Relaxed point defects in Al6AsP5 (P31m)

Each is one defect in a periodic cell, named by the atoms that it adds and removes. Nearby atoms may have rearranged, and its site needn't be the most stable one. Unless it was free, the lattice is the bulk crystal's, which may come from another functional.

Si in place of one P atom (Al36As6P29Si, charge +1, atomic moments summing to 0.9 μB), relaxed in r2SCAN+rVV10:
72
Lattice="10.0842 5.8221 0 0 11.6442 0 0 0 12.7624" pbc="T T T"
Al 6.73 3.886 0.005
Al 0.012 7.761 0
Al 3.367 9.709 0.006
Si 10.065 9.723 2.324
As 0.008 0.012 2.375
As 3.342 5.835 2.365
P 6.689 7.76 2.375
P 3.353 9.698 2.386
As 6.714 11.629 2.381
P 3.378 13.558 2.375
P 10.082 13.587 2.386
P 6.719 15.517 2.387
Al 5.659 5.796 3.226
Al 2.203 7.822 3.222
Al 5.556 9.657 3.224
Al 2.302 11.634 3.22
Al 5.583 13.622 3.217
Al 8.921 15.478 3.226
Al 2.316 3.805 3.251
Al 8.867 7.742 3.29
Al 8.967 11.692 3.302
P 2.232 3.87 5.606
P 5.613 5.827 5.587
P 2.228 7.79 5.588
P 8.943 7.779 5.632
P 5.592 9.701 5.593
P 2.258 11.648 5.587
P 8.962 11.678 5.645
P 5.594 13.609 5.585
P 8.951 15.526 5.591
Al 3.358 5.841 6.321
Al 0.01 11.64 6.333
Al 6.704 11.652 6.347
Al 6.719 3.887 6.402
Al 0.006 7.785 6.416
Al 6.702 7.772 6.408
Al 3.361 9.708 6.401
Al 10.075 9.719 6.404
Al 3.367 13.575 6.396
P 0.003 3.875 8.774
As 3.363 5.826 8.765
P 0.002 7.767 8.785
P 6.713 7.759 8.778
P 3.36 9.7 8.776
As 0.005 11.633 8.773
As 6.716 11.637 8.787
P 3.371 13.568 8.765
P 6.722 15.521 8.777
Al 2.234 3.826 9.55
Al 5.661 5.817 9.587
Al 2.214 7.813 9.589
Al 8.934 7.799 9.562
Al 5.57 9.652 9.598
Al 2.3 11.64 9.589
Al 9.022 11.643 9.573
Al 5.579 13.631 9.592
Al 8.934 15.478 9.596
P 2.293 3.868 11.913
P 8.959 7.77 11.933
P 8.995 11.654 11.949
P 5.634 5.83 11.962
P 2.243 7.788 11.963
P 5.6 9.699 11.971
P 2.267 11.651 11.965
P 5.616 13.602 11.966
P 8.962 15.514 11.971
Al 0.058 3.865 12.653
Al 3.373 5.831 12.666
Al 0.008 11.648 12.677
Al 6.744 11.641 12.69
Al 6.736 7.773 12.75
Al 3.383 13.582 12.753

Si in place of one P atom (Al36As6P29Si, charge +3), relaxed in r2SCAN+rVV10:
72
Lattice="10.0842 5.8221 0 0 11.6442 0 0 0 12.7624" pbc="T T T"
Al 6.751 7.735 0.01
Al 0.007 7.757 0.009
P 6.722 3.888 2.349
P 10.056 9.746 2.337
P 3.377 2.014 2.38
As 3.362 5.842 2.382
As 10.004 5.856 2.403
P 0.005 7.786 2.383
P 6.7 7.769 2.382
P 3.395 9.655 2.377
As 6.713 11.656 2.383
Al 2.286 11.65 2.503
Al 2.166 3.895 3.144
Al 5.657 5.823 3.185
Al 2.198 7.82 3.221
Al 8.897 7.895 3.156
Al 5.587 9.679 3.221
Al 9.007 11.685 3.178
Al 5.601 13.647 3.169
Al 8.918 15.467 3.181
P 2.137 4.069 5.512
P 8.834 7.98 5.526
P 5.607 5.87 5.558
P 2.237 7.922 5.605
P 5.52 9.771 5.603
P 8.944 11.762 5.55
P 5.586 13.636 5.552
P 8.983 15.591 5.561
Al 9.798 6.037 6.242
Al 3.428 2.37 6.334
Al 3.362 5.95 6.307
Al 6.711 11.668 6.323
Al 6.719 3.954 6.378
Al 0.016 7.82 6.393
Al 6.635 7.831 6.386
Al 10.019 9.834 6.382
Al 3.404 9.705 6.66
Si 2.132 11.862 6.984
As 3.41 5.686 8.741
P 6.794 7.647 8.747
P 10.073 9.697 8.734
As 0.144 11.571 8.73
P 3.29 13.406 8.66
P 6.749 15.454 8.741
P 0.064 7.683 8.751
As 6.745 11.54 8.75
P 3.496 9.454 8.985
Al 2.172 3.764 9.545
Al 5.638 13.519 9.53
Al 5.691 5.745 9.597
Al 8.993 7.805 9.552
Al 9.022 11.628 9.596
Al 8.973 15.335 9.557
Al 2.24 7.618 9.665
Al 5.717 9.531 9.669
Al 2.423 11.385 9.761
P 2.236 3.85 11.914
P 8.978 7.768 11.92
P 5.599 13.583 11.903
P 8.976 15.509 11.921
P 5.627 5.818 11.954
P 2.233 7.73 12.002
P 5.661 9.674 12.004
P 8.984 11.657 11.953
P 2.282 11.621 12.09
Al 3.399 1.984 12.746
Al 0 3.887 12.724
Al 3.377 5.792 12.698
Al 10.049 5.821 12.688
Al 6.74 11.645 12.699
Al 6.728 15.523 12.72
Al 3.427 9.615 12.755

Si in place of one P atom (Al36As6P29Si, charge +2, atomic moments summing to 0.5 μB), loosely relaxed in r2SCAN+rVV10:
72
Lattice="10.0842 5.8221 0 0 11.6442 0 0 0 12.7624" pbc="T T T"
Al 6.728 7.748 0.024
Al -0.001 7.755 0.02
P 3.397 2.011 2.39
P 6.734 3.893 2.364
As 3.371 5.837 2.373
As 10.025 5.842 2.412
P 0.008 7.772 2.397
P 6.722 7.758 2.395
P 3.404 9.66 2.385
P 10.071 9.723 2.365
As 6.734 11.646 2.375
Al 2.3 11.655 2.574
Al 2.183 3.892 3.172
Al 5.662 5.821 3.205
Al 2.205 7.808 3.22
Al 8.921 7.864 3.21
Al 5.614 9.668 3.216
Al 9.024 11.663 3.203
Al 5.631 13.641 3.175
Al 8.932 15.462 3.212
P 2.193 4.032 5.536
P 5.689 13.644 5.544
P 5.631 5.858 5.576
P 2.252 7.874 5.594
P 8.921 7.877 5.576
P 5.63 9.724 5.586
P 8.996 11.715 5.575
P 9.004 15.575 5.584
Al 3.512 2.297 6.298
Al 3.384 5.925 6.323
Al 6.754 11.657 6.332
Si 2.318 11.817 6.346
Al 6.766 3.95 6.396
Al 9.941 5.949 6.387
Al 0.025 7.811 6.41
Al 6.715 7.796 6.4
Al 10.06 9.77 6.401
Al 3.479 9.674 6.529
P 3.284 13.442 8.652
As 3.356 5.741 8.759
P 0.002 7.726 8.774
P 6.713 7.699 8.77
P 10.042 9.679 8.762
As 6.721 11.573 8.764
P 6.689 15.47 8.76
As 10.046 17.42 8.843
P 3.391 9.579 8.89
Al 2.163 3.766 9.538
Al 5.56 13.545 9.53
Al 5.645 5.771 9.599
Al 2.195 7.702 9.629
Al 8.907 7.801 9.608
Al 5.612 9.589 9.637
Al 9.011 11.628 9.598
Al 8.896 15.392 9.608
Al 2.272 11.503 9.657
P 2.227 3.853 11.921
P 5.588 13.586 11.915
P 5.618 5.822 11.963
P 2.224 7.753 11.985
P 8.952 7.783 11.972
P 5.623 9.68 11.99
P 2.259 11.637 12.035
P 8.981 11.652 11.962
P 8.954 15.5 11.971
Al 3.383 1.972 12.744
Al 6.713 3.878 12.743
Al 3.365 5.804 12.684
Al 10.048 5.822 12.692
Al 3.391 9.655 12.746
Al 10.08 9.709 12.75
Al 6.729 11.644 12.687

Si in place of one P atom (Al72As12P59Si, charge -1), relaxed in r2SCAN+rVV10:
144
Lattice="13.4456 0 -6.3812 -6.7228 11.6442 -6.3812 6.7228 11.6442 6.3812" pbc="T T T"
As 6.713 11.622 -10.37
Al 8.937 7.811 -9.553
Al 5.579 9.645 -9.558
Al 2.283 11.639 -9.556
Al 9.011 11.657 -9.56
Al 5.564 13.631 -9.542
Al 8.943 15.471 -9.543
P 12.311 1.951 -7.212
P 8.962 3.869 -7.176
P 5.624 5.821 -7.176
P 12.339 5.832 -7.213
P 2.231 7.779 -7.181
P 8.955 7.779 -7.178
P -1.134 9.693 -7.175
P 5.593 9.685 -7.179
P 12.316 9.691 -7.179
P 2.253 11.642 -7.177
P -4.469 11.651 -7.175
P 8.979 11.65 -7.177
P -1.13 13.602 -7.178
P 5.58 13.58 -7.153
P 12.322 13.6 -7.178
P 2.238 15.513 -7.178
P 8.98 15.512 -7.155
P 5.608 17.487 -7.155
P 12.347 17.469 -7.178
P 8.951 19.419 -7.177
P 12.317 21.336 -7.179
Al 10.097 1.94 -6.364
Al 6.732 3.883 -6.364
Al 10.098 5.827 -6.438
Al -0.002 7.767 -6.375
Al 6.724 7.765 -6.367
Al 13.436 7.755 -6.363
Al -3.366 9.712 -6.363
Al 3.362 9.704 -6.372
Al 10.082 9.709 -6.373
Al -0.001 11.648 -6.443
Al 6.719 11.643 -6.44
Al -3.367 13.599 -6.363
Al 3.36 13.582 -6.362
Al 10.088 13.588 -6.362
Al 0.007 15.526 -6.373
Al 6.724 15.526 -6.405
Al 13.446 15.527 -6.371
Al 10.088 17.466 -6.44
Al 6.718 19.41 -6.362
Al 13.442 19.41 -6.367
Al 10.083 21.343 -6.373
P 10.062 1.917 -3.986
P 6.726 3.881 -3.985
Si 13.447 3.879 -3.995
As 3.365 5.827 -4.004
As 10.071 5.843 -3.989
P 0.005 7.767 -3.999
P 6.713 7.77 -3.988
P 13.439 7.793 -3.986
P -3.362 9.705 -3.985
P 3.362 9.703 -3.992
P 10.083 9.707 -3.991
As 0.014 11.637 -3.993
As 6.723 11.64 -3.987
As 13.447 11.659 -3.992
P -3.329 13.577 -3.986
P 3.361 13.582 -3.981
P 10.09 13.585 -3.982
P 0.005 15.526 -3.99
P 6.724 15.526 -4.01
P 13.448 15.526 -3.992
As 3.359 17.469 -3.987
As 10.089 17.468 -3.987
P 6.722 19.41 -3.982
P 13.446 19.393 -3.988
P 10.083 21.344 -3.991
Al 5.575 1.989 -3.172
Al 2.222 3.835 -3.187
Al 8.951 3.834 -3.18
Al -1.069 5.83 -3.187
Al 5.659 5.823 -3.172
Al 12.385 5.831 -3.162
Al 2.214 7.81 -3.168
Al 8.926 7.813 -3.178
Al 15.654 7.798 -3.179
Al -1.148 9.656 -3.173
Al 5.569 9.656 -3.169
Al 12.301 9.669 -3.176
Al 2.301 11.639 -3.168
Al 9.021 11.644 -3.174
Al 15.743 11.645 -3.172
Al -1.136 13.623 -3.175
Al 5.579 13.638 -3.18
Al 12.302 13.639 -3.167
Al 2.212 15.477 -3.173
Al 8.931 15.478 -3.181
Al 15.662 15.477 -3.17
Al -1.057 17.476 -3.177
Al 5.661 17.461 -3.179
Al 12.385 17.461 -3.169
Al 2.217 19.461 -3.167
Al 8.937 19.456 -3.173
Al 5.568 21.3 -3.169
P 2.241 3.868 -0.832
P 5.62 5.823 -0.797
P 2.228 7.773 -0.793
P 8.95 7.783 -0.799
P 5.59 9.687 -0.795
P 12.316 9.695 -0.798
P 2.258 11.64 -0.794
P 8.982 11.645 -0.799
P 15.705 11.645 -0.796
P 5.593 13.601 -0.802
P 12.32 13.604 -0.792
P 2.233 15.512 -0.8
P 8.957 15.512 -0.804
P 5.619 17.468 -0.802
P 2.23 19.429 -0.793
Al 3.358 5.811 -0.058
Al 10.085 5.829 -0.058
Al -0.001 11.645 -0.062
Al 6.723 11.643 -0.071
Al 13.448 11.645 -0.063
Al 3.359 17.47 -0.07
Al 10.087 17.469 -0.07
Al 0.001 3.883 -0.002
Al 6.723 7.762 0.014
Al 3.358 9.697 0.017
Al 10.085 9.704 0.01
Al 3.36 13.584 0.006
Al 10.086 13.585 0.007
Al 6.724 15.526 0.006
As 3.388 5.824 2.392
P 6.736 7.769 2.393
P 3.362 9.701 2.397
P 10.084 9.704 2.39
As 6.727 11.64 2.376
As 13.435 11.636 2.388
P 3.359 13.585 2.382
P 10.087 13.58 2.382
P 6.724 15.526 2.381
As 3.358 17.464 2.377
Al 5.576 9.656 3.208
Al 9.018 11.646 3.212
Al 5.573 13.626 3.195
Al 6.714 11.657 6.325

Si in place of one P atom (Al72As12P59Si, atomic moments summing to 0.5 μB), relaxed in r2SCAN+rVV10:
144
Lattice="13.4456 0 -6.3812 -6.7228 11.6442 -6.3812 6.7228 11.6442 6.3812" pbc="T T T"
As 6.739 11.636 -10.381
Al 8.936 7.801 -9.557
Al 5.578 9.647 -9.551
Al 2.31 11.655 -9.554
Al 9.033 11.624 -9.549
Al 5.592 13.583 -9.483
Al 8.974 15.373 -9.5
P 12.311 1.95 -7.214
P 8.954 3.869 -7.18
P 5.621 5.824 -7.181
P 12.328 5.84 -7.226
P 2.233 7.785 -7.184
P 8.949 7.779 -7.183
P -1.133 9.694 -7.18
P 5.594 9.691 -7.179
P 12.316 9.692 -7.181
P -4.469 11.644 -7.181
P 2.259 11.648 -7.18
P 8.983 11.643 -7.174
P -1.131 13.599 -7.183
P 12.319 13.596 -7.175
P 2.23 15.516 -7.175
P 12.339 17.465 -7.18
P 8.946 19.419 -7.176
P 12.313 21.337 -7.18
P 5.59 13.589 -7.132
P 8.973 15.499 -7.138
P 5.598 17.485 -7.146
Al 10.087 5.827 -6.452
Al 10.095 1.948 -6.379
Al 6.723 3.883 -6.37
Al 0 7.769 -6.379
Al 6.721 7.764 -6.37
Al 13.433 7.756 -6.373
Al -3.365 9.705 -6.371
Al 3.362 9.707 -6.369
Al 10.085 9.699 -6.372
Al -0.001 11.647 -6.448
Al 6.731 11.634 -6.428
Al 3.348 13.589 -6.356
Al -0.005 15.526 -6.373
Al 6.721 15.541 -6.374
Al 13.444 15.524 -6.369
Al 10.086 17.471 -6.438
Al 6.714 19.416 -6.362
Al 13.439 19.41 -6.373
Al 10.08 21.347 -6.374
Al 10.093 13.574 -6.348
P 10.115 1.965 -3.991
P 6.722 3.88 -3.989
Si 13.461 3.933 -4.041
As 3.363 5.826 -4.008
As 10.042 5.85 -4
P 0.005 7.764 -4.005
P 6.705 7.771 -3.991
P 13.422 7.774 -3.992
P -3.355 9.687 -3.992
P 3.36 9.701 -3.992
P 10.075 9.705 -3.992
As 0.02 11.628 -3.998
As 6.723 11.642 -3.983
As 13.445 11.649 -3.992
P -3.313 13.536 -3.997
P 3.358 13.585 -3.981
P 10.087 13.583 -3.976
P -0.002 15.517 -3.991
P 6.724 15.531 -3.993
P 13.444 15.525 -3.992
As 3.355 17.466 -3.983
As 10.086 17.472 -3.99
P 6.724 19.413 -3.985
P 13.445 19.403 -3.994
P 10.091 21.355 -3.993
Al 5.572 1.988 -3.176
Al 2.223 3.829 -3.205
Al 8.936 3.846 -3.171
Al -1.074 5.83 -3.202
Al 5.654 5.823 -3.174
Al 2.211 7.807 -3.173
Al 8.91 7.824 -3.173
Al 15.631 7.787 -3.172
Al -1.143 9.649 -3.174
Al 5.564 9.656 -3.17
Al 12.289 9.664 -3.176
Al 2.304 11.636 -3.168
Al 9.019 11.643 -3.168
Al 15.74 11.635 -3.173
Al -1.119 13.608 -3.168
Al 5.576 13.638 -3.174
Al 12.301 13.635 -3.168
Al 2.208 15.478 -3.167
Al 8.936 15.48 -3.173
Al 15.658 15.472 -3.175
Al -1.086 17.446 -3.173
Al 5.657 17.469 -3.172
Al 12.382 17.464 -3.172
Al 2.203 19.452 -3.168
Al 8.938 19.462 -3.173
Al 5.574 21.302 -3.171
Al 12.323 5.845 -3.141
P 2.248 3.86 -0.847
P 5.613 5.824 -0.796
P 2.225 7.774 -0.796
P 8.943 7.783 -0.796
P 5.584 9.689 -0.797
P 12.311 9.695 -0.799
P 2.257 11.639 -0.796
P 8.978 11.643 -0.798
P 15.706 11.647 -0.796
P 5.591 13.6 -0.8
P 12.317 13.602 -0.796
P 2.227 15.509 -0.798
P 8.955 15.514 -0.8
P 5.616 17.47 -0.799
P 2.224 19.425 -0.797
Al 0.005 3.898 -0.065
Al 3.348 5.81 -0.075
Al 0.001 11.642 -0.06
Al 6.72 11.642 -0.072
Al 13.446 11.648 -0.07
Al 3.355 17.467 -0.074
Al 10.085 17.473 -0.073
Al 3.357 1.944 0.002
Al 10.071 5.831 -0.048
Al 6.713 7.766 0.011
Al 3.355 9.697 0.015
Al 10.08 9.705 0.01
Al 3.357 13.583 0.006
Al 10.084 13.584 0.002
Al 6.721 15.528 0.004
As 3.318 5.782 2.384
P 6.705 7.751 2.392
P 3.349 9.682 2.395
P 10.08 9.7 2.389
As 6.72 11.632 2.375
As 13.454 11.649 2.382
P 3.353 13.577 2.381
P 10.086 13.573 2.376
P 6.721 15.523 2.379
As 3.353 17.459 2.371
Al 5.564 9.651 3.207
Al 9.013 11.642 3.205
Al 5.569 13.623 3.184
Al 6.717 11.656 6.308
